Relaxed point defects in Ta3C5Ca2 (P2/m)

Each is one defect in a periodic cell, named by the atoms that it adds and removes. Nearby atoms may have rearranged, and its site needn't be the most stable one. Unless it was free, the lattice is the bulk crystal's, which may come from another functional.

One interstitial He atom (C40Ca16HeTa24), relaxed in r2SCAN with the lattice free:
81
Lattice="-3.3105 0 -14.4439 8.8648 6.5319 14.619 8.8648 -6.5319 14.619" pbc="T T T"
Ca -1.627 0.018 -9.092
C 0.512 -0.017 -7.169
Ca 1.076 -1.633 -5.259
Ca 1.061 1.636 -5.262
C 2.896 -1.633 -3.704
C 0.085 0.001 -3.739
C 2.894 1.63 -3.706
Ta 1.912 0.001 -2.532
C 3.725 -3.266 -1.172
C 3.725 0 -1.172
C 3.726 3.267 -1.174
Ta 2.766 -1.633 0.055
Ta 2.767 1.633 0.056
C 1.809 -0.001 1.286
C 4.577 -4.898 1.379
C 4.575 -1.633 1.38
C 4.577 1.633 1.379
C 4.578 4.899 1.379
Ta 3.624 -3.266 2.644
Ta 3.624 0 2.644
Ta 3.623 3.265 2.645
Ta 6.401 -4.895 2.744
Ta 6.403 -1.633 2.746
Ta 6.401 1.629 2.744
Ta 6.4 4.899 2.746
C 5.452 -3.266 3.848
C 2.638 -1.633 3.833
C 5.452 0 3.848
C 2.64 1.636 3.819
C 5.449 3.265 3.851
Ca 4.492 -1.633 5.376
Ca 4.473 1.63 5.375
Ca 7.238 3.248 5.527
Ca 7.244 -3.264 5.556
Ca 7.244 -0.002 5.556
C 5.107 -3.287 7.288
C 5.107 0.022 7.288
C 5.023 3.283 7.282
C 9.292 -3.287 7.443
C 9.292 0.021 7.443
He 7.201 4.899 7.362
C 9.377 3.283 7.45
Ca 7.155 -3.264 9.175
Ca 7.155 -0.002 9.175
Ca 7.16 3.248 9.204
Ca 9.907 -1.633 9.356
Ca 9.926 1.63 9.357
C 8.947 -3.266 10.883
C 11.761 -1.633 10.899
C 8.947 0 10.883
C 11.759 1.636 10.913
C 8.949 3.265 10.88
Ta 7.998 -4.895 11.987
Ta 7.995 -1.633 11.985
Ta 7.998 1.629 11.987
Ta 8 4.899 11.985
Ta 10.775 -3.265 12.088
Ta 10.775 -0.001 12.088
Ta 10.777 3.264 12.087
C 9.823 -4.899 13.353
C 9.824 -1.633 13.352
C 12.59 -0.001 13.445
C 9.823 1.633 13.353
C 9.821 4.899 13.353
Ta 8.855 -6.53 14.588
Ta 8.855 -3.264 14.587
Ta 8.855 -0.002 14.587
Ta 8.855 3.264 14.588
Ta 11.634 -1.633 14.677
Ta 11.632 1.633 14.675
C 10.674 -3.266 15.903
C 10.674 0 15.903
C 10.674 3.267 15.905
Ta 12.488 0.001 17.264
C 11.504 -1.633 18.435
C 11.505 1.63 18.438
C 14.314 0.001 18.47
Ca 13.323 -1.633 19.991
Ca 13.338 1.636 19.994
C 13.887 -0.017 21.901
Ca 16.025 0.018 23.823
